Relaxed structures: amorphous SiO2/HfO2 with an oxide layer of 75% Ca and 25% Tm

Each slab has the added oxide between SiO2 below and HfO2 above. Learned potentials melted, quenched and relaxed it. DFT then relaxed only its middle, for up to 12 steps.

A slab (Ca6Hf24O105Si24Tm2), relaxed in r2SCAN:
161
Lattice="10.5 0 0 0 10.5 0 0 0 29" pbc="T T F"
O 7.487 4.775 5.33
O 4.785 4.361 5.44
O 6.222 2.207 5.603
O 2.153 3.563 5.799
O 9.976 4.324 5.764
O 9.567 6.902 5.795
Si 6.265 3.812 5.889
O 1.538 8.068 6.016
O 0.274 1.742 6.089
Si 8.825 5.439 6.093
O 9.984 9.557 6.184
O 6.051 10.086 6.162
O 8.296 1.01 6.256
Si 0.625 3.317 6.334
Si 3.409 4.463 6.322
O 2.889 5.972 6.344
O 4.306 8.141 6.419
Si 10.488 8.053 6.533
Si 6.728 1.001 6.586
Si 9.77 0.587 6.677
Si 2.859 7.511 6.784
Si 5.507 8.925 7.166
O 6.395 3.799 7.509
O 8.242 5.737 7.58
O 6.797 7.999 7.604
O 0.604 3.731 7.888
O 3.838 4.085 7.856
O 6.477 1.127 8.214
O 0.049 7.833 8.185
O 9.853 0.628 8.284
Si 7.15 6.618 8.397
O 2.609 7.785 8.368
Si 5.287 4.387 8.518
O 4.895 9.647 8.484
O 5.663 5.964 8.585
Si 5.244 0.573 9.147
Si 1.227 8.162 9.213
O 3.735 1.256 9.358
Si 0.884 3.393 9.446
O 1.228 9.738 9.597
Si 0.147 0.458 9.675
O 8.094 6.917 9.773
O 0.985 1.824 9.867
O 5.018 3.9 10.027
O 9.988 4.001 9.981
O 2.235 4.082 10.023
O 0.516 7.339 10.437
O 5.491 0.652 10.78
Si 9.409 7.083 10.817
O 9.562 0.228 10.857
Si 3.611 3.979 10.884
Si 3.891 1.129 11.013
Si 9.61 4.167 11.528
O 3.636 2.569 11.708
O 3.671 5.285 11.809
O 9.57 5.794 11.787
O 8.953 8.332 11.764
O 8.158 3.577 11.888
O 3.193 0.046 11.975
Si 8.888 9.944 12.131
O 3.545 7.949 12.16
O 0.259 3.461 12.402
O 7.383 10.179 12.597
Si 3.465 6.486 12.873
Si 3.473 9.331 13.082
Ca 6.776 7.802 13.236
Si 7.603 3.966 13.417
O 9.773 10.41 13.438
O 7.36 5.55 13.539
O 6.395 2.972 13.699
O 2.156 6.36 13.749
O 4.933 9.508 13.771
Tm 5.97 0.952 13.898
O 4.801 6.447 13.867
Tm 10.327 1.989 13.996
Ca 0.702 4.861 14.147
O 2.404 9.304 14.272
O 8.934 3.643 14.412
O 1.605 2.863 14.733
O 8.441 8.073 14.741
Hf 8.878 9.843 15.337
O 7.321 0.443 15.41
O 4.346 1.426 15.443
Si 4.778 6.035 15.447
Ca 8.445 5.947 15.475
Ca 1.657 7.629 15.597
O 10.305 0.804 15.839
O 3.956 4.632 15.76
Hf 3.013 2.751 16.018
O 0.204 5.963 16.093
O 6.237 6.121 16.166
Ca 3.731 9.857 16.175
O 3.765 7.043 16.255
O 2.085 1.505 17.408
O 1.58 9.256 17.401
O 5.402 9.455 17.54
O 8.995 9.755 17.465
Ca 6.939 0.449 17.631
O 2.128 4.026 17.577
Hf 0.403 0.409 17.698
O 8.634 6.974 17.684
O 8.696 4.499 17.757
O 5.35 4.29 17.876
Hf 3.555 5.524 17.871
Hf 10.38 5.849 18.078
Hf 6.852 5.857 18.226
O 1.935 6.659 18.297
O 4.939 6.73 18.692
O 10.451 2.024 18.918
O 7.141 2.152 18.984
Hf 1.996 2.92 19.232
Hf 8.738 8.498 19.185
O 3.762 1.975 19.303
Hf 8.832 3.24 19.292
Hf 1.689 8.434 19.281
Hf 5.39 8.604 19.279
Hf 5.379 3.083 19.398
O 10.386 7.335 19.482
O 7.11 7.347 19.56
O 0.167 9.855 19.636
O 0.092 4.497 19.682
O 3.497 9.311 19.726
O 7.111 9.835 19.718
O 3.474 4.513 19.753
O 7.087 4.569 19.822
O 1.82 3.362 21.403
O 5.323 3.359 21.401
O 8.817 3.361 21.4
O 1.825 8.612 21.407
O 5.318 8.61 21.401
O 8.819 8.61 21.404
O 1.82 0.64 21.599
O 5.318 0.638 21.6
O 8.82 0.637 21.597
O 1.821 5.89 21.598
O 5.32 5.887 21.595
O 8.821 5.889 21.598
Hf 0.07 4.777 21.885
Hf 3.57 4.775 21.884
Hf 7.069 4.775 21.884
Hf 0.07 10.027 21.888
Hf 3.569 10.025 21.889
Hf 7.068 10.025 21.886
Hf 1.82 2.113 22.988
Hf 5.319 2.113 22.988
Hf 8.819 2.113 22.985
Hf 1.822 7.361 22.99
Hf 5.32 7.362 22.986
Hf 8.82 7.362 22.989
O 0.069 0.968 23.412
O 3.568 0.966 23.414
O 7.07 0.967 23.41
O 0.067 3.409 23.359
O 3.571 3.408 23.359
O 7.07 3.409 23.362
O 0.071 6.216 23.412
O 3.571 6.214 23.41
O 7.07 6.216 23.41
O 0.069 8.658 23.363
O 3.573 8.657 23.365
O 7.067 8.659 23.36

A slab (Ca6Hf24O105Si24Tm2), relaxed in r2SCAN:
161
Lattice="10.5 0 0 0 10.5 0 0 0 29" pbc="T T F"
O 8.751 1.072 5.317
O 0.899 1.515 5.434
O 9.747 3.645 5.525
O 7.981 8.925 5.595
O 6.188 0.344 5.795
O 3.649 1.097 5.849
O 9.071 6.394 5.801
Si 9.928 2.061 5.905
Si 7.746 10.481 6.035
O 7.373 4.471 6.174
Si 8.949 4.845 6.306
Si 2.13 1.106 6.433
Si 8.864 7.868 6.476
Si 5.07 1.144 6.647
O 10.311 8.581 6.555
O 5.533 2.681 6.814
O 1.906 10.106 7.009
Si 6.373 3.944 7.324
O 9.815 1.931 7.534
O 8.029 0.079 7.64
O 2.064 2.247 7.566
O 5.334 5.141 7.665
Si 0.784 9.171 7.692
O 9.45 4.824 7.863
O 8.181 7.773 7.961
O 4.922 0.519 8.148
O 1.421 7.861 8.378
Si 9.256 0.728 8.473
O 7.304 3.575 8.618
O 10.433 10.126 8.705
O 3.167 4.187 8.814
Si 4.35 5.271 8.934
Si 2.384 2.801 9.029
O 3.718 6.763 9.013
O 3.529 9.212 8.96
Si 8.397 4.701 9.143
Si 5.003 9.781 9.211
Si 2.705 7.912 9.345
O 6.162 8.572 9.284
O 0.934 3.486 9.442
Si 7.56 7.702 9.422
O 7.574 6.057 9.617
O 8.547 1.138 9.85
O 2.84 1.75 10.089
O 5.041 5.006 10.399
O 9.18 4.237 10.511
O 8.488 8.246 10.659
O 4.928 10.303 10.723
Si 0.115 3.442 10.785
O 2.207 8.074 10.846
O 5.432 2.414 10.891
Ca 1.581 0.434 11.166
O 10.362 1.904 11.195
Si 8.736 1.166 11.511
Si 5.582 0.961 11.61
Si 5.022 3.824 11.556
O 7.139 0.56 11.835
O 9.597 10.278 11.992
O 0.839 4.158 12.053
Si 9.243 8.693 12.05
O 3.541 3.966 12.277
O 0.161 7.946 12.354
Si 1.817 8.134 12.433
O 6.111 4.273 12.65
O 8.565 2.238 12.758
O 2.226 9.627 12.9
Si 2.1 3.636 13.021
O 4.884 1.024 13.062
Ca 8.371 4.453 13.13
Ca 5.104 6.276 13.137
O 1.94 2.016 13.217
O 2.631 6.988 13.197
O 8.246 8.394 13.28
Ca 6.83 1.514 14.179
Tm 3.126 0.559 14.317
Ca 10.261 1.542 14.308
O 7.357 6.147 14.291
O 1.885 4.392 14.412
Si 7.476 7.709 14.514
O 5.901 8.306 14.468
O 4.447 5.565 15.028
O 8.412 0.23 15.084
O 9.148 3.423 15.067
Tm 2.337 6.277 15.193
O 1.297 0.209 15.408
O 3.341 8.597 15.53
O 5.055 0.003 15.678
Si 4.934 8.863 15.696
O 0.821 7.616 15.932
O 3.936 2.513 16.004
O 8.09 8.066 16.014
O 6.518 3.006 16.229
Hf 4.799 4.28 16.391
Hf 1.478 9.226 16.662
Hf 8.393 3.363 16.801
Hf 8.435 10.101 16.851
O 5.416 8.011 17.014
O 9.121 1.571 17.322
Hf 4.844 1.353 17.378
O 9.187 5.316 17.437
O 3.334 5.459 17.397
O 3.17 0.31 17.641
O 6.252 5.517 17.644
O 6.637 0.321 17.68
Hf 7.816 6.781 17.683
O 10.302 9.925 17.781
Hf 4.183 7.088 18.349
O 2.54 8.283 18.375
O 4.913 3.228 18.492
O 7.805 8.555 18.575
O 0.29 3.041 18.989
O 8.001 3.455 18.99
Hf 10.056 1.107 19.089
Ca 2.649 4.123 19.273
Hf 6.331 4.392 19.422
Hf 9.872 4.763 19.376
Hf 6.527 9.827 19.45
Hf 3.112 9.931 19.429
O 4.837 8.624 19.558
O 4.79 0.663 19.734
O 8.054 5.954 19.738
O 1.362 0.538 19.849
O 1.046 5.683 19.801
O 4.724 5.798 19.842
O 8.242 0.571 19.876
O 2.942 4.612 21.505
O 6.443 4.614 21.503
O 9.95 4.62 21.508
O 2.944 9.864 21.501
O 6.448 9.863 21.501
O 9.942 9.869 21.503
O 2.945 1.89 21.698
O 6.447 1.89 21.697
O 9.945 1.897 21.694
O 2.945 7.139 21.699
O 6.447 7.14 21.698
O 9.947 7.146 21.697
Hf 1.193 0.779 21.983
Hf 4.694 0.777 21.985
Hf 8.197 0.778 21.986
Hf 1.195 6.027 21.992
Hf 4.695 6.026 21.988
Hf 8.197 6.029 21.987
Hf 2.944 3.362 23.088
Hf 6.446 3.361 23.086
Hf 9.946 3.363 23.089
Hf 2.946 8.613 23.085
Hf 6.447 8.613 23.086
Hf 9.946 8.616 23.087
O 1.193 2.214 23.512
O 4.696 2.213 23.511
O 8.197 2.214 23.514
O 1.195 4.657 23.468
O 4.694 4.655 23.461
O 8.193 4.655 23.458
O 1.195 7.467 23.515
O 4.696 7.465 23.512
O 8.197 7.464 23.514
O 1.194 9.908 23.456
O 4.695 9.905 23.457
O 8.194 9.906 23.461

A slab (Ca6Hf24O105Si24Tm2), relaxed in r2SCAN:
161
Lattice="10.5 0 0 0 10.5 0 0 0 29" pbc="T T F"
O 8.5 3.417 5.032
O 6.526 1.433 5.55
Si 7.221 2.867 5.951
O 3.839 0.305 6.12
O 5.876 3.805 6.164
Si 9.366 3.855 6.421
Si 5.399 0.698 6.516
O 0.466 3.497 6.641
O 9.153 5.465 6.574
O 6.089 9.77 6.784
O 1.533 9.385 6.971
Si 2.679 0.043 7.268
O 8.234 2.994 7.303
O 3.312 3.668 7.264
O 7.688 7.738 7.362
O 1.906 1.447 7.499
Si 4.943 3.433 7.475
Si 1.785 3.06 7.566
O 5.182 1.82 7.707
Si 8.811 6.591 7.694
O 10.291 7.312 7.887
Si 6.584 8.789 7.951
Si 1.046 8.331 8.15
O 2.461 7.602 8.593
O 5.242 8.067 8.574
O 3.459 9.999 8.614
O 5.672 4.279 8.655
O 8.081 5.749 8.892
O 7.314 9.8 9
O 1.367 3.552 9.063
Si 3.756 8.474 9.145
O 9.957 1.266 9.286
Ca 7.935 1.729 9.405
O 0.505 9.265 9.364
Si 6.767 5.048 9.529
Si 10.467 0.067 10.168
O 7.505 3.799 10.314
O 5.811 5.833 10.545
Si 2.015 3.764 10.609
O 3.447 4.612 10.696
O 3.804 8.403 10.716
Si 7.555 9.454 10.67
O 9.059 10.004 10.985
O 2.329 2.308 11.149
O 7.436 7.922 11.15
O 6.433 10.468 11.251
O 1.008 0.257 11.376
O 0.953 4.758 11.407
Si 4.715 5.1 11.587
O 9.68 6.909 11.754
Si 7.239 3.875 11.935
O 5.634 3.809 12.162
O 4.113 0.934 12.268
Si 2.323 0.999 12.314
Si 8.141 6.946 12.32
O 8.084 2.583 12.389
O 7.689 5.343 12.424
Si 0.441 5.99 12.389
Si 5.454 0.11 12.616
O 1.508 7.163 12.685
Tm 3.49 8.071 12.713
O 4.484 6.073 12.824
Ca 0.257 9.18 12.918
O 2.372 9.924 13.199
O 5.232 9.198 13.334
O 1.693 1.835 13.54
O 6.553 0.822 13.644
O 10.323 5.377 13.735
Si 7.897 1.738 13.789
O 7.829 7.459 13.786
O 9.242 0.854 14.058
Ca 6.243 5.798 14.64
Ca 1.052 3.673 14.66
O 7.486 2.814 14.906
O 9.772 8.935 15.026
Ca 2.758 0.823 15.259
O 3.078 3.119 15.376
Ca 6.468 9.148 15.433
Tm 9.757 6.676 15.539
Si 9.619 10.49 15.493
O 5.191 7.437 15.95
O 0.554 0.468 16.082
O 1 5.477 16.14
O 7.96 5.731 16.122
O 5.047 0.393 16.171
O 8.164 0.315 16.268
O 4.592 5.082 16.326
Hf 6.457 1.976 16.466
Si 3.72 3.738 16.674
Si 4.795 6.482 17.183
O 4.811 2.748 17.328
O 7.16 3.43 17.719
O 2.745 1.313 17.803
O 9.815 6.629 17.771
O 2.658 4.034 17.878
O 6.739 9.055 17.885
O 2.742 9.377 17.931
O 9.792 1.345 18.117
O 9.853 4.104 18.062
Hf 0.986 5.293 18.114
Hf 8.105 5.275 18.093
O 3.503 6.763 18.111
O 9.879 9.309 18.059
Hf 4.428 0.148 18.169
Hf 1.021 0.214 18.267
O 6.415 1.03 18.253
O 6.048 6.311 18.254
Hf 8.223 0.07 18.495
Hf 2.9 2.728 19.53
O 1.173 6.817 19.48
Hf 6.537 7.944 19.479
Hf 9.893 7.885 19.463
Hf 2.768 8.088 19.463
Hf 6.32 2.721 19.564
Hf 9.816 2.723 19.578
O 8.168 6.742 19.609
O 4.487 1.385 19.753
O 1.147 1.568 19.767
O 4.66 9.026 19.782
O 8.11 1.525 19.944
O 4.652 3.932 20.003
O 1.148 4.082 19.962
O 8.031 4.079 19.991
O 8.154 9.232 20.035
O 1.118 9.33 19.955
O 2.876 2.873 21.644
O 6.372 2.877 21.646
O 9.878 2.88 21.642
O 2.877 8.124 21.635
O 6.377 8.128 21.639
O 9.877 8.13 21.643
O 2.878 0.151 21.837
O 6.379 0.156 21.832
O 9.878 0.156 21.829
O 2.877 5.398 21.831
O 6.378 5.403 21.834
O 9.876 5.407 21.84
Hf 1.124 4.288 22.126
Hf 4.627 4.284 22.125
Hf 8.128 4.29 22.127
Hf 1.127 9.538 22.121
Hf 4.629 9.538 22.121
Hf 8.128 9.539 22.122
Hf 2.878 1.622 23.228
Hf 6.378 1.621 23.227
Hf 9.879 1.623 23.224
Hf 2.878 6.872 23.219
Hf 6.378 6.874 23.222
Hf 9.878 6.877 23.228
O 4.63 0.475 23.649
O 8.129 0.473 23.65
O 1.124 2.915 23.6
O 4.623 2.917 23.604
O 8.129 2.915 23.597
O 4.627 5.725 23.645
O 1.13 8.167 23.594
O 4.627 8.166 23.593
O 8.127 8.169 23.595
O 1.126 0.473 23.65
O 1.129 5.726 23.651
O 8.125 5.727 23.656

A slab (Ca6Hf24O105Si24Tm2), relaxed in r2SCAN:
161
Lattice="10.5 0 0 0 10.5 0 0 0 29" pbc="T T F"
O 1.021 2.878 5.438
O 8.848 3.365 5.418
O 9.662 0.844 5.568
O 3.728 3.622 5.603
O 1.872 5.429 5.625
O 8.555 5.945 5.647
O 8.934 8.699 5.565
O 5.6 1.878 5.906
O 6.349 4.383 5.899
Si 10.038 2.383 5.958
Si 2.183 3.877 6.033
Si 7.954 4.515 6.164
O 3.03 7.819 6.252
Si 8.817 10.15 6.3
Si 5.149 3.364 6.351
Si 9.135 7.288 6.367
O 4.617 9.996 6.42
O 7.244 10.468 6.417
O 0.26 7.228 6.544
Si 1.817 6.752 6.58
Si 5.798 0.552 6.796
Si 4.233 8.568 7.087
O 5.679 7.827 7.282
O 10.024 2.492 7.585
O 2.139 3.711 7.654
O 8.223 7.359 7.726
O 8.171 4.303 7.779
O 9.385 9.998 7.801
O 4.959 3.397 7.979
O 2.187 6.271 8.091
O 5.723 0.973 8.379
Si 9.48 3.697 8.527
Si 6.803 7.678 8.451
O 0.044 4.913 8.63
O 3.749 8.803 8.601
O 1.15 9.013 8.598
Si 1.66 4.864 8.686
Si 4.959 2.198 9.051
Si 10.202 9.527 9.082
O 6.349 6.362 9.273
O 6.947 8.956 9.414
O 3.465 1.748 9.521
Si 2.444 8.701 9.58
O 10.41 0.403 9.966
O 9.141 3.342 10.09
O 2.454 4.743 10.097
O 9.405 8.48 10.087
O 5.752 2.587 10.393
O 2.05 7.489 10.541
O 2.763 9.914 10.627
Si 7.883 8.813 10.77
Si 3.039 0.951 10.872
Si 6.211 6.288 10.866
O 4.598 6.298 11.23
O 6.704 4.849 11.361
Si 3.373 5.208 11.366
Si 0.247 0.789 11.491
O 1.697 1.614 11.508
O 7.169 7.454 11.472
Si 9.555 3.497 11.673
Si 5.037 2.554 11.836
O 7.913 9.984 11.795
O 3.939 3.765 11.922
O 0.207 4.579 11.929
O 4.2 1.183 12
Tm 0.69 6.756 11.979
O 9.862 1.969 12.178
O 0.397 9.991 12.375
O 2.506 5.691 12.634
O 8.49 3.922 12.864
Si 6.903 4.255 12.85
O 6.111 2.822 12.994
O 9.593 7.747 13.117
Ca 1.866 3.487 13.464
Ca 3.663 7.555 13.604
Si 0.117 8.949 13.632
O 1.496 8.091 13.656
Ca 7.673 9.104 13.83
O 6.507 5.242 14.001
O 5.515 8.586 14.056
O 9.929 9.835 14.756
Ca 8.702 5.212 15.011
O 3.225 3.379 15.239
O 0.526 3.187 15.313
Ca 9.687 1.397 15.52
Ca 5.207 4.317 15.625
O 3.874 6.918 15.825
O 7.611 3.528 15.986
O 7.555 6.922 15.972
Tm 5.716 8.222 16.007
O 7.211 9.959 16.113
Hf 1.951 3.155 16.715
O 0.99 1.16 17.149
O 1.535 5.171 17.247
O 4.13 4.97 17.544
O 9.365 5.121 17.493
Hf 2.853 6.67 17.522
O 4.187 9.073 17.463
O 3.545 1.601 17.576
O 1.653 8.485 17.573
O 8.806 1.541 17.686
O 9.338 8.592 17.708
Hf 8.201 6.846 17.825
Hf 7.952 3.536 17.881
Hf 7.883 10.116 17.916
Hf 2.455 10.337 17.854
O 6.766 8.218 18.313
O 6.127 3.024 18.526
O 6.963 5.369 18.519
O 1.116 3.184 18.821
O 6.228 0.133 18.977
Hf 0.254 5.029 19.048
Hf 10.406 1.521 19.079
Hf 4.807 1.654 19.118
Hf 5.136 4.894 19.171
Hf 0.235 8.444 19.171
Hf 5.111 8.829 19.196
O 1.365 6.701 19.313
O 4.207 6.883 19.375
O 1.157 10.344 19.372
O 9.198 3.347 19.601
O 9.313 6.81 19.629
O 3.739 10.357 19.648
O 9.142 10.338 19.655
O 3.911 3.357 19.758
O 5.106 1.595 21.297
O 10.353 1.592 21.278
O 5.104 5.093 21.296
O 10.353 5.087 21.281
O 5.106 8.589 21.296
O 10.354 8.592 21.279
O 2.578 1.591 21.484
O 7.825 1.588 21.481
O 2.579 5.087 21.487
O 7.824 5.089 21.475
O 2.58 8.592 21.486
O 7.825 8.588 21.472
Hf 3.696 3.339 21.782
Hf 8.942 3.339 21.759
Hf 3.697 6.84 21.78
Hf 8.944 6.838 21.759
Hf 3.694 10.342 21.779
Hf 8.942 10.338 21.758
Hf 1.101 1.588 22.867
Hf 6.361 1.587 22.879
Hf 1.105 5.086 22.869
Hf 6.361 5.088 22.876
Hf 1.105 8.589 22.867
Hf 6.362 8.586 22.874
O 10.311 3.338 23.234
O 10.312 6.84 23.234
O 10.309 10.344 23.233
O 2.253 3.336 23.304
O 5.066 3.343 23.256
O 7.509 3.34 23.292
O 2.252 6.839 23.296
O 5.065 6.84 23.256
O 7.51 6.839 23.29
O 2.25 10.339 23.3
O 5.065 10.342 23.251
O 7.509 10.333 23.293

A slab (Ca6Hf24O105Si24Tm2), relaxed in r2SCAN:
161
Lattice="10.5 0 0 0 10.5 0 0 0 29" pbc="T T F"
O 0.058 4.29 5.286
O 0.013 8.662 5.278
O 9.067 2.102 5.395
O 8.322 10.027 5.357
O 1.52 6.485 5.529
O 8.272 7.332 5.552
O 2.578 8.879 5.618
O 6.614 1.457 5.676
O 2.605 4.09 5.651
O 8.034 4.657 5.748
Si 9.034 8.709 5.928
Si 8.101 0.973 6.031
Si 9.26 3.594 5.955
Si 1.323 4.971 6.026
Si 1.286 8.006 6.007
O 4.821 10.1 6.042
O 4.25 2.17 6.135
O 4.728 7.453 6.172
Si 5.319 1.043 6.531
O 4.949 4.838 6.474
Si 3.943 8.838 6.468
Si 3.852 3.66 6.564
Si 8.076 6.075 6.556
Si 5.199 6.271 7.178
O 6.773 6.34 7.439
O 9.481 3.463 7.572
O 9.29 6.03 7.637
O 1.049 8.034 7.619
O 9.126 8.83 7.552
O 8.233 0.871 7.654
O 1.112 4.947 7.654
O 3.565 8.89 8.047
O 5.707 0.946 8.122
O 3.523 3.583 8.124
Si 10.117 4.784 8.276
O 4.507 6.543 8.626
Si 10.39 8.672 8.555
Si 7.152 0.854 8.873
O 1.491 1.993 8.901
O 0.351 10.123 9.148
Si 4.144 7.942 9.251
Si 2.84 2.888 9.385
O 5.657 8.375 9.62
O 7.133 2.248 9.738
O 7.517 10.153 9.836
Si 1.164 0.763 9.934
O 10.023 4.787 9.867
O 9.798 7.891 9.866
O 3.972 1.819 9.959
O 2.486 3.874 10.564
O 3.25 7.629 10.556
Si 6.43 9.286 10.647
O 2.444 10.458 10.677
Si 3.872 0.711 11.131
O 0.45 1.442 11.241
Si 6.94 2.841 11.241
O 5.234 10.259 11.203
O 7.756 4.303 11.274
Si 9.294 4.838 11.301
Si 9.151 7.971 11.367
O 7.513 8.467 11.589
O 5.556 3.38 11.908
O 9.166 6.386 11.853
Si 3.578 7.188 12.103
O 7.461 1.688 12.239
O 10.009 3.8 12.298
O 9.87 9.086 12.265
O 5.197 6.964 12.44
Tm 3.352 3.775 12.467
O 3.679 1.332 12.584
Si 0.34 2.412 12.589
O 2.787 5.955 12.759
O 3.37 8.554 12.976
Ca 1.461 9.844 13.013
Tm 8.367 0.028 13.256
O 1.642 2.922 13.347
Ca 6.528 5.216 13.289
O 10.057 1.401 13.598
Ca 5.608 1.689 13.784
O 6.213 9.957 13.889
Hf 5.231 8.325 14.032
O 4.63 4.209 14.339
O 0.911 8.315 14.597
O 8.117 4.756 14.924
O 7.645 1.358 14.98
Ca 2.303 6.667 15.103
O 8.456 9.188 15.115
Ca 9.278 2.834 15.335
O 6.251 6.989 15.288
O 3.913 8.34 15.512
O 4.57 1.877 15.873
Hf 10.226 8.65 16.028
Hf 4.524 3.926 16.245
Hf 7.557 10.45 16.324
O 10.215 0.161 16.365
Hf 7.685 5.721 16.547
O 9.299 6.942 16.72
O 4.062 5.856 16.824
O 1.153 5.223 16.941
O 5.729 9.761 16.939
O 6.356 4.005 16.954
Hf 4.994 7.642 17.038
O 0.397 2.645 17.331
Hf 4.381 0.685 17.369
O 8.172 1.799 17.52
O 0.96 8.014 17.514
O 2.996 3.422 17.605
Si 1.431 3.809 17.724
O 2.642 0 17.759
O 6.756 7.208 18.002
Hf 9.963 0.993 18.064
O 8.762 4.861 18.087
O 8.426 9.774 18.113
Hf 10.36 6.184 18.392
O 3.8 8.031 18.578
Hf 6.94 2.919 18.683
O 5.451 1.584 18.753
Hf 2.051 9.002 18.936
Ca 3.213 5.803 19.005
O 1.135 4.368 19.274
Hf 7.844 8.261 19.342
O 0.494 0.053 19.412
O 5.918 4.441 19.489
O 9.611 7.7 19.54
O 1.494 7.066 19.823
O 7.351 1.947 20.518
O 9.979 2.309 20.711
O 2.433 9.908 20.776
O 9.724 5.574 20.875
O 7.421 6.684 20.946
O 7.593 9.514 21.002
O 4.005 5.898 21.062
O 4.909 9.272 21.144
Hf 0.798 0.721 21.343
Hf 0.512 4.067 21.308
Hf 5.496 4.379 21.329
Hf 5.938 0.618 21.411
O 4.801 2.457 21.484
Hf 0.404 7.328 21.565
O 10.446 9.297 21.68
O 1.825 2.617 21.835
Hf 6.076 7.801 22.091
Hf 8.496 2.303 22.254
O 1.44 5.523 22.314
O 7.129 3.798 22.375
Hf 8.284 5.611 22.471
Hf 3.284 9.438 22.547
Hf 8.669 9.581 22.712
O 6.006 5.874 22.777
O 1.987 7.851 22.773
O 7.318 0.759 22.919
O 9.817 0.853 22.864
Hf 3.411 2.208 22.917
O 9.592 3.991 22.896
Hf 3.294 6.111 22.877
O 4.602 0.518 23.037
O 9.368 7.27 22.957
O 2.089 0.5 23.076
O 4.373 7.824 23.31
O 3.742 4.158 23.392
O 7.135 8.559 23.484

A slab (Ca6Hf24O105Si24Tm2), relaxed in r2SCAN:
161
Lattice="10.5 0 0 0 10.5 0 0 0 28" pbc="T T F"
O 4.976 3.59 5.003
O 7.311 4.863 5.054
O 5.118 6.359 5.063
O 6.064 8.851 5.115
O 5.819 0.955 5.204
O 8.28 0.032 5.335
O 8.697 2.614 5.309
O 0.345 1.408 5.381
O 3.318 1.573 5.481
Si 5.746 4.946 5.519
O 3.46 8.271 5.718
Si 6.719 10.214 5.74
Si 4.845 2.131 5.755
O 9.864 5.05 5.812
Si 5.002 7.804 5.793
Si 9.296 1.217 5.885
Si 8.514 4.124 5.866
Si 1.825 1.175 6.059
O 1.703 10.051 6.064
O 1.164 7.209 6.27
Si 2.095 8.552 6.545
Si 0.31 5.913 6.844
O 5.679 4.941 7.152
O 1.847 2.175 7.347
O 5.481 2.404 7.265
O 7.958 3.794 7.363
O 5.318 7.782 7.393
O 6.62 9.999 7.377
O 9.252 0.925 7.514
O 1.253 4.799 7.576
Si 6.4 3.652 7.836
O 9.771 6.56 7.869
O 2.117 8.838 8.143
Si 1.799 3.466 8.325
Si 5.643 9.071 8.326
O 8.858 8.914 8.543
O 4.357 10.012 8.644
Si 9.218 10.461 8.81
O 3.173 4.086 9.028
Si 9.437 7.44 9.23
Si 2.802 9.806 9.227
O 0.244 0.223 9.315
O 2.66 0.933 9.32
O 6.31 3.528 9.414
O 0.858 2.882 9.569
O 6.167 8.508 9.718
Si 1.222 1.34 9.905
O 8.304 0.543 10.037
O 8.195 6.632 10.023
O 4.082 6.729 10.22
Si 3.36 5.148 10.349
O 0.101 7.587 10.259
Ca 5.842 0.413 10.719
O 2.184 9.355 10.66
Si 5.21 7.748 10.876
Si 6.011 3.71 10.998
O 1.918 5.218 10.988
O 4.596 4.485 11.22
O 1.339 1.161 11.52
Si 7.717 6.184 11.508
O 7.259 4.603 11.579
Si 8.786 0.466 11.681
O 5.99 2.318 11.749
O 4.79 9.036 11.717
O 6.261 6.924 11.828
O 10.043 9.905 11.811
Si 1.178 10.021 11.823
Ca 0.418 3.416 12.014
O 9.137 1.925 12.228
Ca 1.069 6.939 12.187
O 7.427 10.356 12.296
O 8.727 6.41 12.729
O 1.702 9.285 13.124
O 2.159 3.311 13.331
O 2.772 5.941 13.556
Ca 7.305 2.452 13.711
Tm 5.934 9.623 13.684
O 4.207 0.235 13.805
O 0.285 5.14 13.785
Ca 4.956 5.847 13.795
Si 1.882 4.721 14.083
O 5.537 3.766 14.644
Ca 3.696 2.274 14.694
Hf 8.917 5.823 14.732
O 4.763 8.121 14.662
Hf 2.995 9.391 14.716
O 6.717 0.636 15.038
O 6.883 6.215 15.113
O 8.205 4.026 15.153
O 1.87 7.841 15.409
O 2.109 4.305 15.644
O 9.286 7.645 15.635
O 2.202 0.435 15.691
Hf 6.486 4.403 16.321
Tm 5.727 7.543 16.61
O 10.083 5.543 16.741
O 4.715 5.591 16.738
O 4.677 9.608 16.829
O 10.08 9.66 16.769
Hf 6.309 0.499 16.937
O 5.303 2.346 16.925
Hf 0.847 7.538 16.95
Si 8.877 8.59 16.92
O 7.34 9.033 16.92
O 0.18 2.353 17.065
Hf 1.063 4.189 17.305
Hf 1.029 0.448 17.361
O 7.132 6.185 17.649
O 7.87 1.052 17.921
O 7.952 3.828 17.891
O 1.901 6.15 17.943
O 1.864 8.993 17.985
O 9.446 7.66 18.206
O 2.73 3.774 18.326
O 2.745 0.906 18.38
Hf 3.816 5.647 18.5
Hf 8.787 5.625 18.453
Hf 9.184 2.286 18.559
Hf 4.165 2.378 18.594
Hf 3.714 9.542 18.578
O 4.612 7.603 18.758
O 5.193 0.56 19.02
O 10.479 0.77 19.096
O 5.131 4.155 19.092
O 10.304 4.162 19.052
O 3.886 2.384 20.686
O 9.137 2.38 20.685
O 3.888 5.877 20.681
O 9.136 5.882 20.681
O 3.886 9.394 20.678
O 9.134 9.393 20.677
O 1.161 2.382 20.884
O 6.412 2.379 20.875
O 1.158 5.88 20.878
O 6.41 5.875 20.882
O 1.159 9.384 20.875
O 6.408 9.379 20.878
Hf 0.043 0.632 21.169
Hf 5.293 0.63 21.167
Hf 0.045 4.129 21.173
Hf 5.293 4.126 21.172
Hf 0.046 7.632 21.165
Hf 5.299 7.628 21.168
Hf 2.63 2.381 22.272
Hf 7.876 2.377 22.267
Hf 2.631 5.88 22.264
Hf 7.881 5.876 22.266
Hf 2.63 9.384 22.262
Hf 7.881 9.381 22.264
O 3.919 0.632 22.64
O 9.168 0.629 22.642
O 3.921 4.131 22.644
O 9.168 4.131 22.641
O 3.923 7.633 22.634
O 9.173 7.633 22.634
O 1.477 0.629 22.696
O 6.726 0.63 22.693
O 1.48 4.133 22.699
O 6.729 4.125 22.697
O 1.484 7.632 22.687
O 6.734 7.627 22.693
